Relaxed structures: Fm-3m RbCl(100) on I4/mmm Ca4Sb2O(001)

1 cell of RbCl(100) on 1 of Ca4Sb2O(001), with [01-1] along [010]; the film is strained by +1.0% and +1.0% in the plane and +0.0% along its normal. The learned potential PET-MAD placed the film on the substrate, for up to three pairs of terminations. DFT then relaxed up to 6 Å on each side of the interface, with the rest of the substrate held and the rest of the film rigid, and the same atoms of each slab alone.

The interface (12 Ca, 6 Cl, 3 O, 6 Rb and 6 Sb atoms), relaxed in r2SCAN+rVV10:
33
Lattice="4.679 0 0 0 4.679 0 0 0 56" pbc="T T F"
Ca 0 0 7.569
Sb 2.336 2.341 7.804
O 0 4.677 10.037
Ca 0.001 2.338 10.095
Ca 2.338 4.676 10.094
Sb 2.339 2.339 12.362
Ca 0 0 12.784
Ca 2.339 2.339 15.538
Sb 0 0 15.96
Ca 2.339 0 18.224
Ca 0 2.339 18.224
O 2.339 2.339 18.224
Sb 0 0 20.488
Ca 2.339 2.339 20.91
Ca 0 0 23.664
Sb 2.339 2.339 24.086
Ca 4.678 2.338 26.362
Ca 2.339 4.677 26.362
O 4.678 4.677 26.401
Sb 2.339 2.337 28.609
Ca 4.678 4.676 29.008
Cl 4.673 4.667 31.91
Rb 2.334 2.326 32.105
Cl 2.31 2.3 35.343
Rb 4.65 4.641 35.29
Rb 2.315 2.276 38.583
Cl 4.655 4.616 38.583
Cl 2.315 2.276 41.861
Rb 4.655 4.616 41.861
Rb 2.326 2.285 45.143
Cl 4.649 4.616 45.147
Cl 2.313 2.275 48.405
Rb 4.654 4.617 48.403

The strained slab of Fm-3m RbCl(100) alone (6 Cl and 6 Rb atoms), relaxed in r2SCAN+rVV10:
12
Lattice="4.679 0 0 0 4.679 0 0 0 30.24" pbc="T T F"
Rb 2.318 2.27 6.944
Cl 4.662 4.607 6.945
Cl 2.316 2.256 10.183
Rb 4.66 4.589 10.193
Rb 2.322 2.247 13.474
Cl 4.661 4.587 13.474
Cl 2.322 2.247 16.752
Rb 4.661 4.587 16.752
Rb 2.333 2.256 20.034
Cl 4.656 4.587 20.038
Cl 2.32 2.246 23.296
Rb 4.661 4.587 23.294
